Relaxed structures from a DFT study of these cases:
- a full inhibitor layer of butanethiol (bound by BuSH + OH* → C4H9S* + H2O) on amorphous WO3 with 4.1 OH per nm² (a model of tungsten's native oxide)
- an inhibitor layer of butanethiol (bound by BuSH + OH* → C4H9S* + H2O) on amorphous WO3 with 4.1 OH per nm² (a model of tungsten's native oxide)

They can include metastable forms and reference structures, such as a clean host or a free molecule. Learned potentials proposed many of the starting structures, and made any amorphous part.

A slab (C4H14O74SW24), relaxed in r2SCAN+rVV10 with the first 41 atoms held:
117
Lattice="13 0 0 -6.5 11.2583 0 0 0 32.5" pbc="T T F"
O 9.265 6.312 6
O 4.03 7.802 6.834
O 5.083 1.396 6.901
O 6.802 7.093 6.996
W 8.525 6.497 7.505
O 9.619 2.319 7.848
W 5.19 7.299 7.954
O -4.59 11.031 8.09
O 8.461 4.839 8.161
O -3.351 7.589 8.39
W 5.209 1.922 8.495
O -0.436 8.037 8.541
O 4.078 3.421 8.591
O 6.772 2.964 8.651
O 0 2.267 8.779
O 4.562 5.848 8.786
O 1.914 5.646 9.039
W 8.707 3.062 9.056
O 5.324 8.605 9.173
O 6.236 0.538 9.312
O -2.498 9.727 9.434
O 3.776 1.086 9.534
O 7.17 6.813 9.628
W -1.751 8.041 9.59
W 3.143 4.679 9.686
W -3.952 10.958 9.659
O -5.116 9.355 10.006
O -2.032 6.262 10.066
O 8.383 1.628 10.191
O 9.856 3.882 10.182
O 2.038 3.284 10.321
W 0.402 2.379 10.408
O 1.269 0.734 10.642
W 6.707 8.163 10.662
O -0.513 4.042 10.75
W 7.045 0.512 11.014
O 11.819 1.503 11.228
O 2.555 7.682 11.188
O 1.342 10.29 11.179
O 3.686 5.254 11.291
O -0.996 8.367 11.286
O 5.708 9.832 11.316
W -1.94 4.931 11.451
O 5.277 7.295 11.637
O 5.384 0.185 11.762
O -3.499 10.402 11.787
O 9.236 5.743 12.031
O 7.751 7.893 12.199
W 5.15 11.234 12.226
O -1.018 6.103 12.445
W 3.577 7.035 12.365
O 7.232 1.725 12.477
O 3.26 1.688 12.64
O 3.5 10.951 12.698
O 10.59 3.737 12.773
O 0.642 2.81 12.853
W 3.888 0.141 12.957
W -0.718 8.149 13.181
W 8.737 6.813 13.365
O -2.719 7.693 13.439
O 1.004 8.615 13.35
O 2.353 6.003 13.454
O 3.587 8.438 13.575
O -1.358 9.701 13.66
O 6.137 11.211 13.686
O 4.637 5.843 14.083
O 7.248 5.886 14.054
O 5.314 0.958 14.265
W 6.805 1.931 14.307
O 1.402 11.202 14.254
O 8.617 2.869 14.423
O 6.084 3.515 14.417
W 2.393 9.765 14.424
W 0.721 3.254 14.53
O -3.707 10.923 14.532
O 9.679 5.451 14.648
O 10.96 1.782 14.658
O 2.599 3.522 14.691
W 10.168 3.711 14.716
O -0.901 4.095 14.743
O -0.588 7.163 14.843
O 8.19 8.228 14.835
W 3.068 5.329 15.097
H -1.408 6.692 15.057
O 3.942 10.485 15.332
O 0.437 1.791 15.497
W 6.069 5.535 15.471
H 0.474 5.778 15.465
O 1.105 5.032 15.578
W -4.667 9.821 15.619
W 11.749 0.5 15.662
O 1.754 9.055 15.856
O 2.845 6.802 16.148
O 6.707 10.497 16.132
O 4.422 4.729 16.201
O 6.034 7.055 16.219
H 2.249 7.601 16.18
H 5.339 0.141 16.478
H 3.66 1.698 16.463
S 7.297 1.548 16.618
O 10.209 3.528 16.56
O 7.132 4.639 16.686
H 7.179 3.655 16.804
O -3.746 9.592 17.027
H 10.52 2.759 17.08
O 11.341 1.07 17.223
C 6.075 0.318 17.259
H 0.145 10.66 17.411
C 3.354 1.838 17.503
H 2.702 2.713 17.531
H 2.761 0.971 17.808
H 5.146 2.879 18.084
C 4.549 2.028 18.429
C 5.435 0.792 18.554
H -1.667 11.209 18.921
H 6.215 0.968 19.301
H 4.195 2.293 19.429

A slab (C12H30O72S3W24), relaxed in r2SCAN+rVV10 with the first 41 atoms held:
141
Lattice="13 0 0 -6.5 11.2583 0 0 0 32.5" pbc="T T F"
O 9.265 6.312 6
O 4.03 7.802 6.834
O 5.083 1.396 6.901
O 6.802 7.093 6.996
W 8.525 6.497 7.505
O 9.619 2.319 7.848
W 5.19 7.299 7.954
O -4.59 11.031 8.09
O 8.461 4.839 8.161
O -3.351 7.589 8.39
W 5.209 1.922 8.495
O -0.436 8.037 8.541
O 4.078 3.421 8.591
O 6.772 2.964 8.651
O 0 2.267 8.779
O 4.562 5.848 8.786
O 1.914 5.646 9.039
W 8.707 3.062 9.056
O 5.324 8.605 9.173
O 6.236 0.538 9.312
O -2.498 9.727 9.434
O 3.776 1.086 9.534
O 7.17 6.813 9.628
W -1.751 8.041 9.59
W 3.143 4.679 9.686
W -3.952 10.958 9.659
O -5.116 9.355 10.006
O -2.032 6.262 10.066
O 8.383 1.628 10.191
O 9.856 3.882 10.182
O 2.038 3.284 10.321
W 0.402 2.379 10.408
O 1.269 0.734 10.642
W 6.707 8.163 10.662
O -0.513 4.042 10.75
W 7.045 0.512 11.014
O 11.819 1.503 11.228
O 2.555 7.682 11.188
O 1.342 10.29 11.179
O 3.686 5.254 11.291
O -0.996 8.367 11.286
O 5.698 9.817 11.343
W -1.932 4.941 11.459
O 5.256 7.289 11.622
O 5.388 0.164 11.765
O -3.491 10.401 11.786
O 9.221 5.722 11.991
O 7.715 7.882 12.214
W 5.088 11.236 12.197
W 3.575 7.035 12.37
O 7.252 1.71 12.485
O -1.019 6.104 12.491
O 3.253 1.71 12.554
O 3.426 10.989 12.682
O 0.63 2.669 12.811
O 10.584 3.728 12.756
W 3.878 0.182 12.937
W -0.739 8.197 13.182
W 8.766 6.788 13.345
O -2.742 7.745 13.277
O 1.009 8.746 13.288
O 2.291 6.034 13.494
O 3.602 8.459 13.547
O 12.513 0.058 13.677
O -1.369 9.714 13.723
O 7.211 5.937 14.045
O 4.583 5.84 14.058
O 5.29 0.984 14.216
W 6.801 1.945 14.309
W 2.359 9.795 14.34
O 7.903 0.019 14.355
O 6.074 3.526 14.389
O 8.618 2.847 14.478
W 0.726 3.128 14.494
O 2.594 3.488 14.493
O 9.666 5.441 14.546
O -3.733 10.954 14.507
W 10.188 3.693 14.717
O -0.829 4.057 14.653
O -4.636 8.167 14.934
O 10.888 1.878 15.02
W 2.997 5.271 15.076
S -0.617 7.169 15.321
O 3.933 10.5 15.296
W 6.014 5.574 15.422
O 0.437 1.684 15.496
W -4.632 9.814 15.607
W 11.747 0.424 15.761
O 1.827 9.011 15.783
O 1.202 4.67 15.868
O 6.68 10.349 16.001
O 4.378 4.693 16.144
H 0.53 5.349 16.062
H 2.228 7.581 16.071
H -0.486 9.448 16.131
O 2.714 6.708 16.166
O 5.953 7.081 16.2
H 4.708 2.252 16.506
C -0.912 8.528 16.526
H -1.993 8.637 16.601
S 7.032 1.599 16.69
H 7.167 3.678 16.721
O 7.053 4.67 16.657
H 4.897 0.533 16.878
H 9.035 5.976 16.854
S 10.19 3.893 17.046
C 5.243 1.54 17.132
O -3.789 9.773 17.089
H 2.556 2.077 17.17
H -2.254 6.206 17.226
O 11.475 0.715 17.407
C -3.146 5.636 17.484
H 0.737 7.963 17.802
C -0.324 8.206 17.888
C 2.548 2.355 18.227
H 2.745 3.429 18.286
H -0.82 7.33 18.32
H 0.091 10.24 18.416
C 5.028 1.845 18.604
H 1.538 2.174 18.599
H 8.221 7.466 18.689
H 5.275 2.896 18.793
C -0.497 9.407 18.817
H -1.545 9.728 18.802
H 3.381 0.491 18.907
C 3.581 1.562 19.02
C 9.508 5.766 18.955
H -3.106 7.888 18.967
H 5.708 1.241 19.211
H 8.686 5.086 19.198
C -3.898 7.201 19.283
H -2.637 5.465 19.57
H 3.479 1.788 20.085
C -0.066 9.099 20.243
H 0.98 8.788 20.279
H -0.67 8.293 20.667
C -4.191 7.398 20.763
H -0.178 9.972 20.888
H -4.482 8.428 20.974
H 7.997 6.746 21.092
H -3.313 7.166 21.372

A slab (C24H54O69S6W24), relaxed in r2SCAN+rVV10 with the first 41 atoms held:
177
Lattice="13 0 0 -6.5 11.2583 0 0 0 32.5" pbc="T T F"
O 9.265 6.312 6
O 4.03 7.802 6.834
O 5.083 1.396 6.901
O 6.802 7.093 6.996
W 8.525 6.497 7.505
O 9.619 2.319 7.848
W 5.19 7.299 7.954
O -4.59 11.031 8.09
O 8.461 4.839 8.161
O -3.351 7.589 8.39
W 5.209 1.922 8.495
O -0.436 8.037 8.541
O 4.078 3.421 8.591
O 6.772 2.964 8.651
O 0 2.267 8.779
O 4.562 5.848 8.786
O 1.914 5.646 9.039
W 8.707 3.062 9.056
O 5.324 8.605 9.173
O 6.236 0.538 9.312
O -2.498 9.727 9.434
O 3.776 1.086 9.534
O 7.17 6.813 9.628
W -1.751 8.041 9.59
W 3.143 4.679 9.686
W -3.952 10.958 9.659
O -5.116 9.355 10.006
O -2.032 6.262 10.066
O 8.383 1.628 10.191
O 9.856 3.882 10.182
O 2.038 3.284 10.321
W 0.402 2.379 10.408
O 1.269 0.734 10.642
W 6.707 8.163 10.662
O -0.513 4.042 10.75
W 7.045 0.512 11.014
O 11.819 1.503 11.228
O 2.555 7.682 11.188
O 1.342 10.29 11.179
O 3.686 5.254 11.291
O -0.996 8.367 11.286
O 5.666 9.834 11.214
W -1.913 4.954 11.45
O 5.244 7.316 11.642
O 5.379 0.192 11.763
O -3.484 10.37 11.771
O 9.224 5.696 11.95
O 7.709 7.884 12.205
W 5.157 11.208 12.175
W 3.564 7.023 12.38
O 7.217 1.769 12.493
O -1.018 6.128 12.488
O 3.167 1.645 12.593
O 3.493 10.948 12.657
O 0.472 2.566 12.789
O 10.681 3.748 12.772
W 3.866 0.139 12.937
O -2.783 7.776 13.222
W -0.741 8.191 13.196
W 8.773 6.755 13.304
O 1.019 8.7 13.379
O 2.22 6.076 13.522
O 3.615 8.414 13.604
O 6.17 11.06 13.599
O -1.331 9.747 13.69
O 4.517 5.623 13.88
O 7.154 5.905 13.907
O 7.885 0.039 14.158
O 5.229 1.092 14.215
O 2.291 3.499 14.209
W 2.395 9.83 14.28
W 6.844 1.829 14.364
O 8.887 2.663 14.516
W 0.503 2.897 14.505
O 9.633 5.422 14.521
O -3.692 10.809 14.514
O 11.478 1.96 14.686
W 10.28 3.704 14.704
O 6.374 3.481 14.759
O -0.712 4.24 14.769
O 8.316 8.068 14.932
W 2.921 5.083 14.96
O 3.977 10.686 15.162
W 5.945 5.615 15.269
S -0.852 7.197 15.32
O 0.719 1.333 15.437
W -4.663 9.71 15.594
W 11.918 0.384 15.664
O 5.711 7.179 15.891
O 1.983 9.368 15.858
O 4.365 4.633 16.02
H -0.05 9.349 16.111
O 6.624 10.159 16.062
H -1.802 9.209 16.212
S 2.33 6.819 16.33
C -0.862 8.692 16.396
S 7.324 1.091 16.575
H 2.918 1.986 16.598
S 1.474 3.924 16.789
S 10.152 3.564 17.011
S 7.289 5.018 17.091
O -3.833 9.589 17.082
H -0.936 5.016 17.198
O 11.551 0.84 17.263
H 5.838 2.867 17.297
C 2.572 2.613 17.425
H 8.637 6.958 17.42
H 4.21 8.461 17.62
C 6.194 1.934 17.733
H 3.441 3.131 17.839
C -1.788 4.786 17.837
H 5.331 1.275 17.862
H -2.39 5.695 17.931
H 3.959 5.959 17.873
H 6.96 7.273 17.87
C -0.74 8.303 17.856
C 3.119 6.649 17.969
C 7.776 6.552 17.957
H 0.121 7.639 17.993
H 0.998 1.284 18.05
H -1.629 7.745 18.169
H 3.262 0.186 18.411
C 3.579 8.034 18.405
H 0.312 10.091 18.401
C 1.853 1.804 18.492
H 2.718 8.702 18.508
H -1.432 10.204 18.574
H 2.387 6.222 18.659
C -0.575 9.541 18.734
H 7.852 2.696 18.855
H -0.778 3.337 19.045
C 6.91 2.176 19.055
C 2.775 0.8 19.173
H 1.441 2.487 19.244
C -1.355 4.255 19.193
H 0.344 5.549 19.349
H 5.518 9.768 19.295
C 8.126 6.261 19.405
H 7.175 1.213 19.508
H 8.9 5.485 19.451
H 5.825 3.956 19.553
H 5.199 7.283 19.603
H -3.574 7.971 19.56
H -5.231 10.575 19.605
H 3.569 1.335 19.702
C 4.363 7.985 19.713
H -2.237 3.975 19.782
H 7.253 5.849 19.92
C 6.08 3.003 20.03
C -0.526 5.28 19.957
H -1.108 6.2 20.082
C 8.606 7.514 20.127
H 7.8 8.254 20.129
C 4.89 9.363 20.092
C -4.475 11.154 20.138
H 5.13 2.499 20.234
C -0.458 9.195 20.212
H 4.07 10.068 20.243
H 0.4 8.541 20.395
H 3.73 7.586 20.514
H -1.351 8.675 20.569
H -3.801 10.45 20.63
H -0.33 10.092 20.822
H 1.516 0.476 20.913
H 5.482 9.332 21.01
H 7.774 3.747 21.161
H 0.537 3.865 21.21
C 6.817 3.25 21.339
C -0.074 4.765 21.316
H -3.118 6.515 21.569
C -3.951 7.223 21.554
H 7.027 2.308 21.852
H -0.932 4.506 21.942
H 0.517 5.511 21.85
H 6.235 3.877 22.018
H 8.234 6.785 22.135
H -3.627 8.131 22.066

A slab (C20H46O70S5W24), relaxed in r2SCAN+rVV10 with the first 41 atoms held:
165
Lattice="13 0 0 -6.5 11.2583 0 0 0 32.5" pbc="T T F"
O 9.265 6.312 6
O 4.03 7.802 6.834
O 5.083 1.396 6.901
O 6.802 7.093 6.996
W 8.525 6.497 7.505
O 9.619 2.319 7.848
W 5.19 7.299 7.954
O -4.59 11.031 8.09
O 8.461 4.839 8.161
O -3.351 7.589 8.39
W 5.209 1.922 8.495
O -0.436 8.037 8.541
O 4.078 3.421 8.591
O 6.772 2.964 8.651
O 0 2.267 8.779
O 4.562 5.848 8.786
O 1.914 5.646 9.039
W 8.707 3.062 9.056
O 5.324 8.605 9.173
O 6.236 0.538 9.312
O -2.498 9.727 9.434
O 3.776 1.086 9.534
O 7.17 6.813 9.628
W -1.751 8.041 9.59
W 3.143 4.679 9.686
W -3.952 10.958 9.659
O -5.116 9.355 10.006
O -2.032 6.262 10.066
O 8.383 1.628 10.191
O 9.856 3.882 10.182
O 2.038 3.284 10.321
W 0.402 2.379 10.408
O 1.269 0.734 10.642
W 6.707 8.163 10.662
O -0.513 4.042 10.75
W 7.045 0.512 11.014
O 11.819 1.503 11.228
O 2.555 7.682 11.188
O 1.342 10.29 11.179
O 3.686 5.254 11.291
O -0.996 8.367 11.286
O 5.656 9.832 11.235
W -1.912 4.957 11.455
O 5.262 7.299 11.632
O 5.373 0.213 11.763
O -3.481 10.39 11.779
O 9.24 5.724 11.963
O 7.729 7.89 12.203
W 5.133 11.214 12.183
W 3.571 7.014 12.365
O 7.267 1.691 12.54
O -1.002 6.126 12.484
O 3.163 1.667 12.635
O 3.469 10.964 12.675
O 0.477 2.575 12.811
O 10.658 3.756 12.773
W 3.868 0.158 12.951
W -0.719 8.194 13.187
W 8.773 6.767 13.326
O -2.747 7.751 13.3
O 1.041 8.727 13.289
O 2.231 6.134 13.505
O 3.658 8.447 13.559
O 6.135 11.076 13.617
O -1.324 9.736 13.694
O 4.501 5.663 13.901
O 7.162 5.894 13.916
O 5.247 1.059 14.225
O 2.263 3.646 14.243
W 2.413 9.768 14.293
O 1.392 11.227 14.295
W 6.859 1.805 14.403
O 8.861 2.66 14.529
W 0.529 2.956 14.517
O 9.622 5.424 14.544
O -3.693 10.826 14.524
O 11.402 1.938 14.68
W 10.258 3.703 14.712
O 6.363 3.453 14.758
O -0.754 4.234 14.768
O 8.29 8.093 14.925
W 2.905 5.238 15.033
O 3.932 10.631 15.231
W 5.948 5.611 15.286
S -0.617 7.198 15.326
O 0.688 1.405 15.459
W -4.676 9.732 15.598
W 11.873 0.406 15.659
O 1.939 9.024 15.776
O 5.742 7.182 15.891
O 4.358 4.647 16.01
H 2.21 7.587 16.031
O 2.655 6.687 16.096
H -0.28 9.494 16.073
O 6.622 10.212 16.056
C -0.873 8.655 16.427
H -1.927 8.913 16.352
S 7.305 1.088 16.625
H 2.91 2.239 16.646
S 1.391 4.121 16.801
S 10.122 3.565 17.017
S 7.269 4.995 17.108
O -3.858 9.6 17.09
H -1.007 5.063 17.229
O 11.528 0.874 17.256
H 5.824 2.862 17.372
H 8.663 6.904 17.401
C 2.52 2.844 17.47
C 6.199 1.935 17.804
H 3.358 3.382 17.918
C -1.852 4.802 17.864
H 6.997 7.264 17.859
H 0.511 7.948 17.922
C -0.52 8.313 17.862
H 5.347 1.267 17.958
H 0.93 1.507 18.03
H -2.478 5.693 17.975
C 7.796 6.528 17.953
H -1.164 7.504 18.219
H 3.175 0.355 18.297
H -0.004 10.318 18.404
C 1.794 1.989 18.494
H -1.705 9.933 18.629
C -0.69 9.54 18.755
H 7.866 2.738 18.883
H -0.813 3.349 19.04
C 2.708 0.931 19.101
C 6.95 2.181 19.105
C -1.408 4.252 19.209
H 1.401 2.633 19.289
H 0.273 5.571 19.426
C 8.15 6.249 19.403
H 7.267 1.222 19.531
H 8.839 5.399 19.463
H -3.335 7.775 19.498
H -5.322 10.711 19.481
H 3.521 1.423 19.645
H 5.806 3.904 19.675
H 10.714 3.936 19.786
H 7.248 5.951 19.948
C -0.604 5.269 20.008
H 8.083 8.311 20.004
C -4.539 11.243 20.027
C 6.123 2.956 20.124
C -4.221 7.469 20.067
H -1.205 6.174 20.15
C -0.43 9.241 20.224
H 5.207 2.404 20.357
H 0.576 8.839 20.372
H -3.866 10.498 20.457
H -1.14 8.505 20.611
H 1.487 0.527 20.849
H -0.523 10.142 20.834
H 0.449 3.835 21.247
H 7.818 3.772 21.203
C 6.9 3.217 21.408
C -0.174 4.725 21.363
C -3.85 7.207 21.52
H -3.131 6.387 21.601
H 7.185 2.278 21.889
H 0.398 5.463 21.926
H -1.041 4.441 21.965
H -3.403 8.089 21.984
H 6.312 3.794 22.124
H 8.27 6.932 22.106
